Relaxed structures: P-1 Bi4O7(100) on R3m GeTe(11-20)

1 cell of Bi4O7(100) on 2 of GeTe(11-20), with [010] along [1-100]; the film is strained by +4.2% and −3.7% in the plane and +0.6% along its normal. The learned potential PET-MAD placed the film on the substrate, for up to three pairs of terminations. DFT then relaxed up to 6 Å on each side of the interface, with the rest of the substrate held and the rest of the film rigid, and the same atoms of each slab alone.

The interface (32 Bi, 22 Ge, 56 O and 22 Te atoms), relaxed in r2SCAN+rVV10:
132
Lattice="-4.0385 6.0019 0 -4.6005 -6.0019 0 0 0 64" pbc="T T F"
Te -4.815 -3.241 7.407
Te -4.534 2.761 7.407
Ge -4.619 0.068 7.676
Ge -0.3 0.068 7.676
Ge -2.521 -3.065 9.287
Ge -2.24 2.937 9.287
Te -6.836 -0.219 9.48
Te -2.517 -0.219 9.48
Te -4.778 -3.207 11.674
Te -4.497 2.795 11.674
Ge -4.406 0.078 11.753
Ge -0.087 0.078 11.753
Ge -2.319 -3.014 13.737
Te -6.787 -0.207 13.737
Te -2.467 -0.207 13.737
Ge -2.038 2.988 13.737
Te -4.768 -3.208 15.826
Ge -4.338 -0.013 15.826
Ge -0.019 -0.013 15.826
Te -4.487 2.794 15.826
Ge -2.319 -3.014 17.914
Te -6.787 -0.207 17.914
Te -2.467 -0.207 17.914
Ge -2.038 2.988 17.914
Te -4.768 -3.208 20.002
Ge -4.338 -0.013 20.002
Ge -0.019 -0.013 20.002
Te -4.487 2.794 20.002
Ge -2.319 -3.014 22.09
Te -6.787 -0.207 22.09
Te -2.467 -0.207 22.09
Ge -2.038 2.988 22.09
Te -4.466 2.829 24.13
Te -4.766 -3.194 24.16
Ge -4.33 0.029 24.232
Ge -0.22 0.003 24.334
Te -6.818 -0.13 26.198
Te -2.443 -0.091 26.215
Ge -2.387 -2.86 26.293
Ge -2.096 3.065 26.429
Te -4.473 3.107 28.25
Te -4.703 -2.9 28.368
Ge -8.271 0.046 28.574
Ge -5.108 -0.134 29.093
O -6.849 -0.036 29.716
O -4.172 -0.019 30.634
Bi -2.675 1.566 30.575
O -4.359 2.574 31.422
O -6.54 -2.436 31.79
Bi -3.964 4.509 32.089
Bi -6.419 1.974 32.174
O -2.096 0.906 32.627
O -1.98 -2.008 32.737
O -4.109 -3.268 33.413
Bi -3.821 -0.772 33.358
Bi -6.171 -3.333 33.633
O -5.557 1.287 33.998
O -3.559 3.62 34.068
O -5.703 -1.47 34.503
O -3.028 -0.761 35.31
Bi -7.341 -0.111 35.327
Bi -5.369 3.116 35.348
O -1.309 1.754 35.455
Bi -4.678 -2.523 36.686
O -6.935 1.626 36.676
O -4.546 5.184 36.715
O -6.467 -1.165 36.986
Bi -2.297 0.553 36.983
O -4.071 2.401 37.013
O -5.659 -3.716 38.249
O -3.754 -1.285 38.267
Bi -5.763 1.015 38.384
Bi -3.647 4.133 38.37
O -1.442 -0.296 39.341
O -5.641 2.961 39.369
O -7.498 0.499 39.499
Bi -5.222 -4.548 40.126
Bi -2.923 -1.545 40.129
O -2.371 2.411 40.774
O -4.406 -2.798 40.914
O -4.239 -0.048 40.904
Bi -6.227 -1.223 41.913
Bi -4.106 1.894 41.892
O -4.771 -5.381 41.999
O -2.091 -1.801 41.99
Bi -3.539 -3.637 43.271
O -5.796 0.513 43.262
O -3.407 4.07 43.301
O -5.328 -2.278 43.571
Bi -1.158 -0.56 43.569
O -2.932 1.288 43.598
O -4.52 -4.829 44.834
O -2.615 -2.399 44.853
Bi -4.624 -0.098 44.969
Bi -2.508 3.019 44.955
O -4.341 4.592 45.927
O -4.503 1.847 45.955
O -6.359 -0.615 46.085
Bi -8.122 0.341 46.711
Bi -5.822 3.343 46.714
O -1.232 1.297 47.359
O -3.267 -3.912 47.499
O -3.1 -1.161 47.489
Bi -5.088 -2.337 48.498
Bi -2.967 0.78 48.478
O -7.671 -0.492 48.585
O -4.99 3.088 48.575
O -4.657 -0.601 49.847
Bi -6.439 1.251 49.857
O -2.268 2.956 49.886
O -4.189 -3.392 50.156
O -1.793 0.174 50.184
Bi -4.058 4.328 50.154
O -7.374 -0.023 51.313
Bi -1.309 1.886 51.538
O -5.44 2.368 51.487
Bi -3.519 -1.246 51.577
O -5.304 -1.682 52.648
O -3.148 3.331 52.675
O -3.32 0.578 52.889
Bi -7.16 -0.74 53.279
O -0.46 -0.007 53.367
Bi -4.783 2.295 53.419
O -2.218 -2.186 54.004
O -6.371 1.074 54.04
Bi -2.284 0.004 54.774
Bi -4.085 -3.026 54.931
O -6.871 -1.195 55.26
O -4.102 1.743 55.274
O -3.951 -1.054 55.647
Bi -5.801 0.459 56.241
O -3.19 -3.965 56.51

The strained slab of P-1 Bi4O7(100) alone (32 Bi and 56 O atoms), relaxed in r2SCAN+rVV10:
88
Lattice="-4.0385 6.0019 0 -4.6005 -6.0019 0 0 0 40.32" pbc="T T F"
O -1.552 -0.284 7.091
Bi -2.939 1.335 7.362
O -4.755 2.84 7.986
O -6.442 -3.023 8.331
O -4.628 0.044 8.323
Bi -4.652 4.822 8.662
Bi -6.446 1.799 8.836
O -2.468 -2.01 9.581
O -2.361 0.727 9.575
O -4.201 -4.133 10.244
Bi -3.949 -0.502 10.172
Bi -6.161 -3.462 10.309
O -5.411 1.221 10.701
O -5.594 -1.524 10.931
O -3.417 3.465 10.98
Bi -5.219 3.04 12.028
O -3.289 -0.58 12.097
Bi -7.419 -0.114 12.063
O -1.339 1.779 12.259
Bi -4.672 -2.544 13.42
O -6.928 1.606 13.411
O -4.54 5.163 13.45
O -6.461 -1.185 13.72
Bi -2.291 0.532 13.718
O -4.065 2.381 13.747
O -5.653 -3.736 14.983
O -3.748 -1.306 15.002
Bi -5.757 0.994 15.118
Bi -3.64 4.112 15.104
O -1.435 -0.317 16.076
O -5.635 2.94 16.104
O -7.492 0.478 16.234
Bi -5.216 -4.568 16.861
Bi -2.916 -1.566 16.863
O -2.365 2.39 17.508
O -4.399 -2.818 17.649
O -4.233 -0.068 17.638
Bi -6.221 -1.244 18.648
Bi -4.1 1.873 18.627
O -4.765 -5.401 18.734
O -2.084 -1.821 18.725
Bi -3.533 -3.658 20.006
O -5.789 0.492 19.996
O -3.401 4.049 20.035
O -5.322 -2.299 20.306
Bi -1.152 -0.581 20.303
O -2.926 1.267 20.333
O -4.514 -4.85 21.569
O -2.609 -2.42 21.587
Bi -4.618 -0.119 21.704
Bi -2.501 2.999 21.69
O -4.496 1.827 22.689
O -4.335 4.571 22.661
O -6.353 -0.636 22.819
Bi -8.115 0.32 23.446
Bi -5.816 3.323 23.449
O -1.226 1.277 24.094
O -3.26 -3.932 24.234
O -3.094 -1.182 24.224
Bi -5.082 -2.358 25.233
Bi -2.961 0.76 25.212
O -7.665 -0.513 25.319
O -4.984 3.067 25.31
O -4.65 -0.622 26.582
Bi -6.433 1.23 26.591
O -2.262 2.935 26.621
O -4.183 -3.413 26.891
O -1.787 0.153 26.918
Bi -4.051 4.307 26.889
O -7.368 -0.044 28.048
O -5.434 2.348 28.222
Bi -3.513 -1.267 28.311
Bi -1.303 1.865 28.273
O -5.298 -1.703 29.382
O -3.142 3.31 29.409
O -3.313 0.558 29.624
Bi -7.154 -0.761 30.013
O -0.454 -0.028 30.102
Bi -4.776 2.275 30.153
O -2.211 -2.206 30.739
O -6.365 1.053 30.774
Bi -2.278 -0.016 31.509
Bi -4.079 -3.047 31.666
O -6.865 -1.215 31.994
O -4.096 1.723 32.008
O -3.944 -1.075 32.382
Bi -5.794 0.439 32.976
O -3.184 -3.986 33.245

The interface (32 Bi, 22 Ge, 56 O and 22 Te atoms), relaxed in r2SCAN+rVV10:
132
Lattice="-4.0385 6.0019 0 -4.6005 -6.0019 0 0 0 64" pbc="T T F"
Te -4.815 -3.241 7.438
Te -4.534 2.761 7.438
Ge -4.619 0.068 7.707
Ge -0.3 0.068 7.707
Ge -2.521 -3.065 9.318
Ge -2.24 2.937 9.318
Te -6.836 -0.219 9.511
Te -2.517 -0.219 9.511
Te -4.778 -3.207 11.704
Te -4.497 2.795 11.704
Ge -4.406 0.078 11.783
Ge -0.087 0.078 11.783
Ge -2.319 -3.014 13.768
Te -6.787 -0.207 13.768
Te -2.467 -0.207 13.768
Ge -2.038 2.988 13.768
Te -4.768 -3.208 15.856
Ge -4.338 -0.013 15.856
Ge -0.019 -0.013 15.856
Te -4.487 2.794 15.856
Ge -2.319 -3.014 17.945
Te -6.787 -0.207 17.945
Te -2.467 -0.207 17.945
Ge -2.038 2.988 17.945
Te -4.768 -3.208 20.033
Ge -4.338 -0.013 20.033
Ge -0.019 -0.013 20.033
Te -4.487 2.794 20.033
Ge -2.319 -3.014 22.121
Te -6.787 -0.207 22.121
Te -2.467 -0.207 22.121
Ge -2.038 2.988 22.121
Te -4.698 -3.199 24.095
Te -4.444 2.789 24.133
Ge -4.332 -0.021 24.265
Ge -0.179 0.031 24.288
Te -2.382 -0.156 26.219
Ge -2.271 -2.928 26.252
Te -6.94 -0.167 26.349
Ge -2.082 2.986 26.277
Te -4.265 2.924 28.062
Te -4.833 -2.799 28.345
Ge -4.85 0.378 28.68
Ge -8.019 0.745 28.832
O -6.417 0.74 29.626
Bi -2.221 -1.286 29.93
O -0.45 -0.027 29.968
O -3.737 0.268 30.087
O -2.163 -1.672 31.903
Bi -2.778 2.399 32.131
Bi -5.711 -0.141 32.153
O -7.215 1.087 32.764
O -4.5 1.511 32.81
O -3.12 4.272 32.944
Bi -0.539 -0.066 33.38
Bi -3.201 -2.743 33.631
O -1.742 2.033 33.957
O -5.074 -1.141 34.052
O -2.171 -1.058 34.55
Bi -6.615 -2.102 35.327
O -8.33 -0.136 35.343
Bi -4.008 0.598 35.332
O -6.395 2.392 35.462
O -5.74 -0.092 36.713
O -3.528 2.353 36.674
Bi -5.311 4.205 36.683
O -5.265 -2.874 37.01
O -3.061 -0.439 36.983
Bi -7.53 1.279 36.98
O -6.291 3.013 38.246
O -4.386 5.443 38.264
Bi -4.841 -1.143 38.367
Bi -2.357 1.741 38.381
O -6.675 0.43 39.338
O -6.836 -2.315 39.367
O -4.092 1.225 39.496
Bi -5.854 2.181 40.123
Bi -3.555 5.183 40.126
O -3.566 -2.865 40.771
O -0.833 0.679 40.901
O -5.038 3.93 40.911
Bi -5.3 -3.382 41.889
Bi -2.821 -0.497 41.91
O -7.323 -1.075 41.987
O -5.404 1.347 41.997
O -4.601 -1.206 43.298
O -2.389 1.239 43.259
Bi -4.172 3.091 43.269
O -4.126 -3.988 43.596
O -1.922 -1.552 43.568
Bi -6.391 0.166 43.566
O -5.152 1.899 44.831
O -3.247 4.329 44.85
Bi -3.702 -2.256 44.953
Bi -1.218 0.628 44.966
O -5.536 -0.684 45.924
O -5.697 -3.429 45.952
O -2.953 0.111 46.082
Bi -7.016 -1.932 46.711
Bi -4.715 1.067 46.709
O -6.465 2.024 47.356
O -8.333 -0.435 47.486
O -3.899 2.817 47.497
Bi -4.161 -4.495 48.475
Bi -1.682 -1.611 48.496
O -6.184 -2.188 48.573
O -4.265 0.234 48.582
O -1.25 0.125 49.844
O -3.463 -2.32 49.883
Bi -3.033 1.977 49.854
Bi -5.252 -0.948 50.151
O -7.026 0.9 50.181
O -4.822 3.336 50.154
O -6.363 -3.026 51.32
Bi -2.494 -3.249 51.538
O -4.099 0.813 51.509
Bi -3.966 5.503 51.51
O -4.241 -1.878 52.544
O -1.766 -1.081 52.478
O -4.49 -4.774 52.901
Bi -5.831 -3.035 53.321
Bi -3.428 -0.043 53.315
O -7.13 -1.314 53.445
O -2.817 1.824 53.994
O -4.959 0.038 54.749
Bi -7.253 0.313 54.834
O -2.516 -0.974 55.005
Bi -4.938 3.531 55.107
O -4.895 -3.12 55.174
O -3.736 4.945 56.022
Bi -3.94 -1.709 56.389
O -6.312 3.004 56.626

The strained slab of P-1 Bi4O7(100) alone (32 Bi and 56 O atoms), relaxed in r2SCAN+rVV10:
88
Lattice="-4.0385 6.0019 0 -4.6005 -6.0019 0 0 0 40.32" pbc="T T F"
O -4.028 -0.058 7.005
Bi -2.353 -1.34 7.206
O -6.59 -2.01 7.584
O -1.43 0.07 8.436
Bi -5.382 -0.625 8.524
O -3.78 -2.129 8.568
Bi -3.078 2.622 8.778
O -5.362 2.926 8.841
O -7.528 1.117 9.581
O -3.203 4.259 10.153
Bi -2.863 -3.029 10.263
Bi -0.464 -0.029 10.267
O -1.804 1.723 10.693
O -2.056 -1.188 11.044
O -4.518 -1.99 11.12
O -6.217 2.09 12.049
Bi -6.36 -2.559 12.09
Bi -3.788 0.18 12.068
O -8.573 -0.015 12.261
O -5.498 -0.41 13.448
O -3.286 2.035 13.409
Bi -5.068 3.887 13.418
O -5.023 -3.193 13.745
O -2.819 -0.757 13.718
Bi -7.288 0.961 13.715
O -6.049 2.695 14.981
O -4.144 5.125 15
Bi -4.599 -1.461 15.102
Bi -2.114 1.423 15.116
O -6.594 -2.633 16.102
O -6.432 0.112 16.073
O -3.85 0.907 16.232
Bi -5.612 1.863 16.858
Bi -3.313 4.865 16.861
O -3.323 -3.183 17.506
O -0.591 0.361 17.636
O -4.796 3.612 17.646
Bi -5.058 -3.7 18.625
Bi -2.579 -0.815 18.645
O -7.081 -1.393 18.722
O -5.162 1.029 18.732
O -4.359 -1.524 20.033
O -2.147 0.921 19.994
Bi -3.929 2.773 20.004
O -3.884 -4.306 20.331
O -1.68 -1.87 20.303
Bi -6.149 -0.152 20.301
O -4.91 1.581 21.566
O -3.005 4.011 21.585
Bi -3.46 -2.574 21.688
Bi -0.976 0.31 21.701
O -5.455 -3.747 22.687
O -5.294 -1.002 22.659
O -2.711 -0.207 22.817
Bi -6.774 -2.251 23.447
Bi -4.473 0.749 23.444
O -6.223 1.706 24.092
O -8.091 -0.753 24.221
O -3.657 2.498 24.232
Bi -3.919 -4.814 25.21
Bi -5.479 4.073 25.231
O -5.942 -2.506 25.308
O -4.023 -0.084 25.317
O -3.22 -2.638 26.619
O -1.008 -0.193 26.58
Bi -2.791 1.659 26.589
Bi -5.01 -1.266 26.886
O -6.784 0.582 26.916
O -4.58 3.018 26.889
O -6.121 -3.344 28.055
O -3.857 0.495 28.245
Bi -3.724 5.184 28.245
Bi -6.29 2.434 28.273
O -1.523 -1.399 29.214
O -3.999 -2.196 29.28
O -4.247 -5.092 29.636
Bi -3.186 -0.361 30.05
Bi -5.588 -3.353 30.056
O -6.888 -1.633 30.18
O -2.574 1.506 30.729
O -4.717 -0.28 31.484
Bi -7.011 -0.005 31.569
O -2.273 -1.292 31.74
Bi -4.695 3.213 31.842
O -4.653 -3.439 31.91
O -3.494 4.627 32.757
Bi -3.697 -2.027 33.124
O -6.07 2.686 33.361

The interface (32 Bi, 22 Ge, 56 O and 22 Te atoms), relaxed in r2SCAN+rVV10:
132
Lattice="-4.0385 6.0019 0 -4.6005 -6.0019 0 0 0 64" pbc="T T F"
Te -4.815 -3.241 7.306
Te -4.534 2.761 7.306
Ge -4.619 0.068 7.575
Ge -0.3 0.068 7.575
Ge -2.521 -3.065 9.186
Ge -2.24 2.937 9.186
Te -6.836 -0.219 9.379
Te -2.517 -0.219 9.379
Te -4.778 -3.207 11.572
Te -4.497 2.795 11.572
Ge -4.406 0.078 11.651
Ge -0.087 0.078 11.651
Ge -2.319 -3.014 13.636
Te -6.787 -0.207 13.636
Te -2.467 -0.207 13.636
Ge -2.038 2.988 13.636
Te -4.768 -3.208 15.724
Ge -4.338 -0.013 15.724
Ge -0.019 -0.013 15.724
Te -4.487 2.794 15.724
Ge -2.319 -3.014 17.813
Te -6.787 -0.207 17.813
Te -2.467 -0.207 17.813
Ge -2.038 2.988 17.813
Te -4.768 -3.208 19.901
Ge -4.338 -0.013 19.901
Ge -0.019 -0.013 19.901
Te -4.487 2.794 19.901
Ge -2.319 -3.014 21.989
Te -6.787 -0.207 21.989
Te -2.467 -0.207 21.989
Ge -2.038 2.988 21.989
Te -4.772 -3.205 24.036
Ge -4.4 -0.028 23.998
Ge -0.066 0.068 23.975
Te -4.428 2.797 24.028
Te -2.58 -0.208 26.058
Ge -6.294 2.97 26.142
Te -6.835 -0.211 26.281
Ge -2.291 2.944 26.416
Ge -4.555 0.003 27.919
Te -4.535 -3.192 28.134
Te -4.519 2.758 28.209
Ge -0.199 0.06 28.359
O -7.932 0.159 29.895
O -4.656 -3.082 30.109
Bi -6.575 -1.539 30.39
O -3.429 3.676 31.578
Bi -3.401 -4.146 31.663
O -5.794 -0.226 31.806
Bi -1.247 -1.042 32.112
O -4.896 -5.223 32.589
O -2.998 0.189 32.84
O -3.86 -2.52 33.024
Bi -4.76 -0.673 33.614
Bi -2.986 2.271 33.625
O -4.801 4.202 34.042
O -5.014 1.443 34.118
O -6.486 -1.354 34.481
Bi -8.329 -0.111 35.407
Bi -6.22 3.099 35.365
O -3.807 -0.995 35.461
O -2.147 1.667 35.525
O -3.801 -4.375 36.745
Bi -5.583 -2.523 36.755
O -1.412 -0.818 36.784
O -7.372 -1.165 37.054
Bi -3.202 0.553 37.052
O -4.976 2.401 37.082
O -4.659 -1.285 38.336
O -1.963 2.287 38.318
Bi -4.551 4.133 38.439
Bi -6.668 1.015 38.453
O -2.508 -3.041 39.438
O -2.346 -0.296 39.41
O -4.364 -5.503 39.568
Bi -3.827 -1.545 40.198
Bi -1.526 1.454 40.195
O -3.276 2.411 40.843
O -5.31 -2.798 40.983
O -5.144 -0.047 40.972
Bi -7.132 -1.223 41.982
Bi -5.011 1.894 41.961
O -2.995 -1.801 42.059
O -1.076 0.621 42.068
Bi -4.444 -3.637 43.34
O -6.7 0.513 43.331
O -4.312 4.07 43.37
O -6.233 -2.278 43.64
Bi -2.063 -0.56 43.638
O -3.837 1.288 43.667
O -3.52 -2.399 44.922
O -0.824 1.173 44.903
Bi -5.529 -0.098 45.038
Bi -3.412 3.019 45.024
O -1.208 -1.41 45.996
O -5.407 1.847 46.024
O -7.264 -0.615 46.154
Bi -2.688 -2.659 46.783
Bi -0.387 0.341 46.78
O -2.137 1.297 47.428
O -4.171 -3.912 47.568
O -4.005 -1.161 47.558
Bi -3.872 0.78 48.547
Bi -5.993 -2.337 48.567
O -5.895 3.087 48.644
O -3.975 5.51 48.654
O -5.561 -0.601 49.916
Bi -7.344 1.251 49.926
O -3.173 2.956 49.955
O -5.094 -3.392 50.225
Bi -4.962 4.328 50.223
O -2.698 0.174 50.253
O -8.29 0.005 51.496
Bi -4.325 -1.222 51.58
Bi -2.365 1.905 51.602
O -6.535 2.517 51.588
O -4.372 0.783 52.446
O -6.111 -1.813 52.585
O -4.131 3.466 52.575
Bi -7.79 -0.856 53.357
Bi -5.618 2.213 53.431
O -1.048 0.059 53.938
O -7.181 0.961 54.187
O -2.846 -2.331 54.273
Bi -5.093 -3.772 54.484
O -7.129 -1.863 55.065
O -4.476 1.827 55.114
Bi -2.429 -0.495 55.527
O -1.536 1.608 56.136
Bi -3.594 3.094 56.536
O -5.107 4.533 56.67

The strained slab of P-1 Bi4O7(100) alone (32 Bi and 56 O atoms), relaxed in r2SCAN+rVV10:
88
Lattice="-4.0385 6.0019 0 -4.6005 -6.0019 0 0 0 40.32" pbc="T T F"
O -8.472 -0.201 6.998
Bi -6.863 -1.684 7.155
O -5.916 -0.247 8.317
Bi -1.26 -0.84 8.383
O -3.799 3.575 8.43
O -5.959 -3.287 8.603
Bi -3.758 -4.062 8.804
O -3.424 0.734 9.447
O -0.359 0.465 9.708
O -3.723 -2.172 9.952
Bi -4.988 -0.459 10.17
Bi -2.834 2.591 10.16
O -6.404 1.302 10.59
O -6.59 -1.609 10.914
O -4.502 3.594 10.977
Bi -8.344 -0.192 11.993
O -2.187 1.735 11.983
Bi -6.297 3.037 12.014
O -4.464 -0.406 12.152
O -3.801 -4.374 13.352
Bi -5.583 -2.522 13.362
O -1.413 -0.817 13.391
O -7.372 -1.164 13.661
Bi -3.202 0.554 13.659
O -4.976 2.402 13.689
O -4.659 -1.284 14.943
O -1.964 2.288 14.924
Bi -4.552 4.134 15.046
Bi -6.668 1.016 15.059
O -2.508 -3.04 16.045
O -2.347 -0.295 16.017
O -4.364 -5.502 16.175
Bi -3.828 -1.544 16.805
Bi -1.527 1.456 16.802
O -3.276 2.412 17.45
O -5.311 -2.797 17.59
O -5.144 -0.046 17.579
Bi -7.132 -1.222 18.589
Bi -5.011 1.895 18.568
O -2.996 -1.8 18.666
O -1.076 0.622 18.675
Bi -4.444 -3.636 19.947
O -6.701 0.514 19.938
O -4.312 4.071 19.977
O -6.233 -2.277 20.247
Bi -2.063 -0.559 20.244
O -3.837 1.289 20.274
O -3.52 -2.398 21.529
O -0.825 1.174 21.51
Bi -5.529 -0.097 21.645
Bi -3.413 3.02 21.631
O -1.208 -1.409 22.602
O -5.408 1.848 22.631
O -7.264 -0.614 22.76
Bi -2.689 -2.657 23.39
Bi -0.388 0.342 23.387
O -2.137 1.298 24.035
O -4.172 -3.91 24.175
O -4.005 -1.16 24.165
Bi -5.993 -2.336 25.174
Bi -3.872 0.781 25.153
O -5.895 3.088 25.251
O -3.976 5.511 25.26
O -5.562 -0.6 26.523
Bi -7.344 1.252 26.532
O -3.173 2.957 26.562
O -5.094 -3.391 26.832
Bi -4.963 4.329 26.83
O -2.698 0.175 26.859
O -8.29 0.006 28.103
Bi -4.326 -1.221 28.187
Bi -2.365 1.906 28.209
O -6.536 2.518 28.195
O -4.372 0.784 29.053
O -6.111 -1.812 29.192
O -4.131 3.467 29.182
Bi -7.79 -0.855 29.964
Bi -5.619 2.215 30.038
O -1.048 0.06 30.544
O -7.181 0.962 30.794
O -2.846 -2.33 30.88
Bi -5.093 -3.771 31.091
O -7.13 -1.862 31.672
O -4.476 1.828 31.72
Bi -2.429 -0.493 32.134
O -1.537 1.61 32.743
Bi -3.594 3.095 33.142
O -5.107 4.534 33.276
